Relaxed structures: P63/mmc PdTe(10-10) on P63/mmc RhTe(10-10)

1 cell of PdTe(10-10) on 1 of RhTe(10-10), with [1-210] along [1-210]; the film is strained by −0.3% and −3.9% in the plane and +3.3% along its normal. The learned potential PET-MAD placed the film on the substrate, for up to three pairs of terminations. DFT then relaxed up to 6 Å on each side of the interface, with the rest of the substrate held and the rest of the film rigid, and the same atoms of each slab alone.

The interface (8 Pd, 8 Rh and 16 Te atoms), relaxed in r2SCAN+rVV10:
32
Lattice="4.0058 0 0 0 5.6933 0 0 0 40.96" pbc="T T F"
Te 4.003 1.421 6.728
Rh 1.998 0.047 7.968
Rh 2.004 2.793 7.965
Te 4.003 4.268 8.923
Te 2.002 1.423 10.19
Rh 0.001 2.849 11.275
Rh 4.005 5.69 11.274
Te 2.003 4.27 12.451
Te 0 1.423 13.607
Rh 2.002 2.848 14.768
Rh 2.002 5.692 14.767
Te 4.005 4.27 15.918
Te 2.002 1.424 17.084
Rh 4.005 0.003 18.208
Rh 4.005 2.846 18.209
Te 2.002 4.27 19.383
Te 4.005 1.425 20.539
Pd 2.001 0.008 21.881
Pd 2.002 2.846 21.878
Te 4.005 4.275 23.114
Te 2.001 1.431 24.308
Pd 4.003 0.006 25.57
Pd 4.003 2.858 25.572
Te 2.001 4.28 26.819
Te 4.004 1.433 28.012
Pd 1.999 0.015 29.27
Pd 2.002 2.846 29.273
Te 4.005 4.276 30.486
Te 2.008 1.423 31.832
Pd 0.006 2.869 32.934
Pd 0.007 5.664 32.936
Te 2.01 4.267 34.213

The slab of P63/mmc RhTe(10-10) alone (8 Rh and 8 Te atoms), relaxed in r2SCAN+rVV10:
16
Lattice="4.0058 0 0 0 5.6933 0 0 0 25.92" pbc="T T F"
Te 4.003 1.421 6.656
Rh 1.998 0.047 7.896
Rh 2.004 2.793 7.893
Te 4.003 4.268 8.851
Te 2.002 1.423 10.118
Rh 0.001 2.849 11.203
Rh 4.005 5.69 11.202
Te 2.003 4.27 12.379
Te 0 1.423 13.535
Rh 2.003 2.847 14.689
Rh 2.003 5.692 14.688
Te 0 4.269 15.795
Te 2.003 1.422 17.045
Rh 0 2.871 18
Rh 0 5.667 18.001
Te 2.003 4.269 19.204

The strained slab of P63/mmc PdTe(10-10) alone (8 Pd and 8 Te atoms), relaxed in r2SCAN+rVV10:
16
Lattice="4.0058 0 0 0 5.6933 0 0 0 26.88" pbc="T T F"
Te 0.007 1.465 6.703
Pd 2.01 0.045 7.94
Pd 2.008 2.861 7.964
Te 0.005 4.308 9.041
Te 2.004 1.456 10.393
Pd 0.003 0.013 11.572
Pd 4.003 2.87 11.601
Te 2 4.291 12.844
Te 4.003 1.444 14.037
Pd 1.999 0.026 15.295
Pd 2.001 2.857 15.299
Te 4.005 4.287 16.512
Te 2.008 1.434 17.858
Pd 0.006 2.881 18.96
Pd 0.007 5.675 18.962
Te 2.01 4.278 20.238
